Relaxed structures: F-43m BeTe(110) on Aem2 Bi2TeO5(100)

4 cells of BeTe(110) on 2 of Bi2TeO5(100), with [001] along [001]; the film is strained by +3.0% and −2.7% in the plane and +0.6% along its normal. The learned potential PET-MAD placed the film on the substrate, for up to three pairs of terminations. DFT then relaxed up to 6 Å on each side of the interface, with the rest of the substrate held and the rest of the film rigid, and the same atoms of each slab alone.

The interface (40 Be, 32 Bi, 80 O and 56 Te atoms), relaxed in r2SCAN+rVV10:
208
Lattice="5.4944 0 0 0 16.4394 0 0 0 56" pbc="T T F"
O 1.599 2.393 7.07
O 1.614 5.812 7.072
O 4.346 10.613 7.07
O 4.361 14.032 7.072
Bi 0.242 4.11 7.653
Bi 2.99 12.329 7.653
Te 2.973 1.324 7.766
Te 2.977 6.899 7.765
Te 0.226 9.543 7.766
Te 0.23 15.119 7.765
O 4.063 2.601 8.608
O 4.079 5.635 8.611
O 1.316 10.82 8.608
O 1.332 13.855 8.611
O 2.122 0.672 9.298
O 2.12 7.555 9.292
O 4.869 8.892 9.298
O 4.867 15.774 9.292
O 0.898 4.103 9.591
O 3.645 12.323 9.591
Bi 2.832 4.109 10.63
Bi 0.085 12.329 10.63
Bi 0.23 1.394 10.755
Bi 0.229 6.827 10.756
Bi 2.977 9.614 10.755
Bi 2.976 15.047 10.756
O 1.771 2.643 11.807
O 1.771 5.577 11.807
O 4.518 10.863 11.807
O 4.518 13.796 11.807
O 1.351 0 12.016
O 4.098 0 12.016
O 1.351 8.22 12.016
O 4.098 8.22 12.016
O 4.518 2.643 12.226
O 4.518 5.577 12.226
O 1.771 10.863 12.226
O 1.771 13.796 12.226
Bi 2.979 1.397 13.279
Bi 2.979 6.823 13.279
Bi 0.232 9.617 13.279
Bi 0.232 15.043 13.279
Bi 0.078 4.11 13.405
Bi 2.825 12.329 13.405
O 3.633 4.11 14.426
O 0.886 12.329 14.426
O 4.872 0.735 14.748
O 4.872 7.485 14.748
O 2.125 8.954 14.748
O 2.125 15.705 14.748
O 1.323 2.611 15.428
O 1.323 5.608 15.428
O 4.07 10.831 15.428
O 4.07 13.828 15.428
Te 0.278 1.31 16.272
Te 0.278 6.91 16.272
Te 3.025 9.53 16.272
Te 3.025 15.129 16.272
Bi 2.903 4.11 16.355
Bi 0.156 12.329 16.355
O 4.426 2.386 17.02
O 4.426 5.833 17.02
O 1.679 10.606 17.02
O 1.679 14.053 17.02
O 1.679 2.386 18.534
O 1.679 5.833 18.534
O 4.426 10.606 18.534
O 4.426 14.053 18.534
Bi 0.156 4.11 19.199
Bi 2.903 12.329 19.199
Te 3.025 1.31 19.282
Te 3.025 6.91 19.282
Te 0.278 9.53 19.282
Te 0.278 15.129 19.282
O 4.07 2.611 20.126
O 4.07 5.608 20.126
O 1.323 10.831 20.126
O 1.323 13.828 20.126
O 2.125 0.735 20.806
O 2.125 7.485 20.806
O 4.872 8.954 20.806
O 4.872 15.705 20.806
O 0.886 4.11 21.128
O 3.633 12.329 21.128
Bi 2.825 4.11 22.149
Bi 0.078 12.329 22.149
Bi 0.232 1.397 22.275
Bi 0.232 6.823 22.275
Bi 2.979 9.617 22.275
Bi 2.979 15.043 22.275
O 1.771 2.643 23.328
O 1.771 5.577 23.328
O 4.518 10.863 23.328
O 4.518 13.796 23.328
O 1.351 0 23.537
O 4.098 0 23.537
O 1.351 8.22 23.537
O 4.098 8.22 23.537
O 4.497 2.651 23.724
O 4.423 5.522 23.685
O 1.771 10.862 23.674
O 1.811 13.85 23.795
Bi 2.925 6.86 24.736
Bi 0.14 15.052 24.729
Bi 3.008 1.552 24.79
Bi 0.252 9.741 24.783
Bi 2.676 12.325 25.016
Bi 5.409 4.193 25.052
O 0.561 12.172 25.557
O 3.495 3.717 25.951
O 4.982 0.877 26.218
O 4.975 6.298 26.221
O 2.412 9.046 26.184
O 4.129 14.053 26.749
O 1.117 2.902 27.265
O 4.772 10.111 27.398
O 1.839 5.801 27.525
O 2.385 11.511 27.469
O 1.537 14.245 27.477
Bi 0.212 12.415 27.641
Te 0.501 1.174 27.741
Te 0.296 6.854 27.816
Te 2.98 9.775 27.822
Bi 2.927 4.007 28.052
Te 3.165 14.902 28.159
O 4.594 1.645 28.95
O 4.746 5.746 28.981
O 3.919 13.695 29.414
Be 5.12 1.556 30.461
Be 5.223 5.675 30.506
Te 0.98 15.813 30.641
Te 1.078 3.598 30.708
Te 0.984 11.819 30.747
Be 4.853 13.841 30.652
Te 1.125 7.741 30.761
Be 5.469 9.762 31.238
Te 3.746 1.51 32.579
Te 3.797 5.615 32.612
Be 2.412 3.576 32.702
Be 2.325 15.922 32.684
Be 2.449 7.631 32.788
Te 3.698 9.752 32.777
Be 2.356 11.851 32.764
Te 3.684 13.882 32.77
Be 5.104 1.529 34.655
Te 1.002 3.57 34.694
Be 5.132 5.612 34.678
Te 0.989 7.672 34.723
Te 0.967 11.809 34.74
Be 5.12 13.88 34.72
Te 0.974 15.933 34.705
Be 5.147 9.744 34.751
Te 3.734 1.527 36.707
Be 2.375 3.579 36.708
Te 3.734 5.636 36.707
Be 2.375 7.689 36.708
Te 3.734 9.746 36.707
Be 2.375 11.799 36.708
Te 3.734 13.856 36.707
Be 2.375 15.909 36.708
Be 5.123 1.524 38.715
Te 0.987 3.582 38.714
Be 5.123 5.634 38.715
Te 0.987 7.691 38.714
Be 5.123 9.744 38.715
Te 0.987 11.801 38.714
Be 5.123 13.854 38.715
Te 0.987 15.911 38.714
Te 3.734 1.527 40.721
Be 2.375 3.579 40.722
Te 3.734 5.636 40.721
Be 2.375 7.689 40.722
Te 3.734 9.746 40.721
Be 2.375 11.799 40.722
Te 3.734 13.856 40.721
Be 2.375 15.909 40.722
Be 5.123 1.524 42.729
Te 0.987 3.582 42.728
Be 5.123 5.634 42.729
Te 0.987 7.691 42.728
Be 5.123 9.744 42.729
Te 0.987 11.801 42.728
Be 5.123 13.854 42.729
Te 0.987 15.911 42.728
Te 3.744 1.527 44.736
Be 2.389 3.582 44.707
Te 3.744 5.637 44.736
Be 2.389 7.692 44.707
Te 3.744 9.747 44.736
Be 2.389 11.802 44.707
Te 3.744 13.857 44.736
Be 2.389 15.912 44.707
Te 0.991 3.584 46.712
Te 0.991 7.694 46.712
Te 0.991 11.803 46.712
Te 0.991 15.913 46.712
Be 5.113 1.529 46.793
Be 5.113 5.639 46.793
Be 5.113 9.749 46.793
Be 5.113 13.859 46.793
Be 2.789 3.581 48.266
Be 2.789 7.691 48.266
Be 2.789 11.801 48.266
Be 2.789 15.911 48.266
Te 3.857 1.526 48.888
Te 3.857 5.636 48.888
Te 3.857 9.745 48.888
Te 3.857 13.855 48.888

The strained slab of F-43m BeTe(110) alone (40 Be and 40 Te atoms), relaxed in r2SCAN+rVV10:
80
Lattice="5.4944 0 0 0 16.4394 0 0 0 32" pbc="T T F"
Te 1.102 3.58 6.83
Te 1.101 7.688 6.828
Te 1.1 11.799 6.83
Te 1.101 15.909 6.829
Be 0.034 1.525 7.457
Be 0.033 5.633 7.458
Be 0.032 9.742 7.457
Be 0.033 13.853 7.456
Be 2.36 3.583 8.924
Be 2.359 7.693 8.923
Be 2.36 11.803 8.924
Be 2.359 15.913 8.924
Te 3.73 1.527 9.007
Te 3.73 5.636 9.008
Te 3.73 9.746 9.008
Te 3.73 13.857 9.006
Be 5.125 1.525 11.011
Te 0.99 3.579 10.982
Be 5.125 5.634 11.011
Te 0.991 7.688 10.982
Be 5.125 9.743 11.011
Te 0.99 11.797 10.982
Be 5.125 13.853 11.01
Te 0.989 15.907 10.982
Te 3.726 1.52 12.991
Be 2.367 3.573 12.992
Te 3.726 5.63 12.991
Be 2.367 7.683 12.992
Te 3.726 9.739 12.991
Be 2.367 11.792 12.992
Te 3.726 13.849 12.991
Be 2.367 15.902 12.992
Be 5.114 1.518 14.999
Te 0.979 3.575 14.998
Be 5.114 5.628 14.999
Te 0.979 7.685 14.998
Be 5.114 9.737 14.999
Te 0.979 11.794 14.998
Be 5.114 13.847 14.999
Te 0.979 15.904 14.998
Te 3.726 1.52 17.004
Be 2.367 3.573 17.006
Te 3.726 5.63 17.004
Be 2.367 7.683 17.006
Te 3.726 9.739 17.004
Be 2.367 11.792 17.006
Te 3.726 13.849 17.004
Be 2.367 15.902 17.006
Be 5.114 1.518 19.012
Te 0.979 3.575 19.011
Be 5.114 5.628 19.012
Te 0.979 7.685 19.011
Be 5.114 9.737 19.012
Te 0.979 11.794 19.011
Be 5.114 13.847 19.012
Te 0.979 15.904 19.011
Te 3.736 1.521 21.02
Be 2.381 3.575 20.99
Te 3.736 5.63 21.02
Be 2.381 7.685 20.99
Te 3.736 9.74 21.02
Be 2.381 11.795 20.99
Te 3.736 13.85 21.02
Be 2.381 15.905 20.99
Te 0.982 3.577 22.995
Te 0.982 7.687 22.995
Te 0.982 11.796 22.995
Te 0.982 15.906 22.995
Be 5.105 1.522 23.076
Be 5.105 5.632 23.076
Be 5.105 9.742 23.076
Be 5.105 13.852 23.076
Be 2.781 3.575 24.55
Be 2.781 7.684 24.55
Be 2.781 11.794 24.55
Be 2.781 15.904 24.55
Te 3.848 1.519 25.172
Te 3.848 5.629 25.172
Te 3.848 9.739 25.172
Te 3.848 13.849 25.172
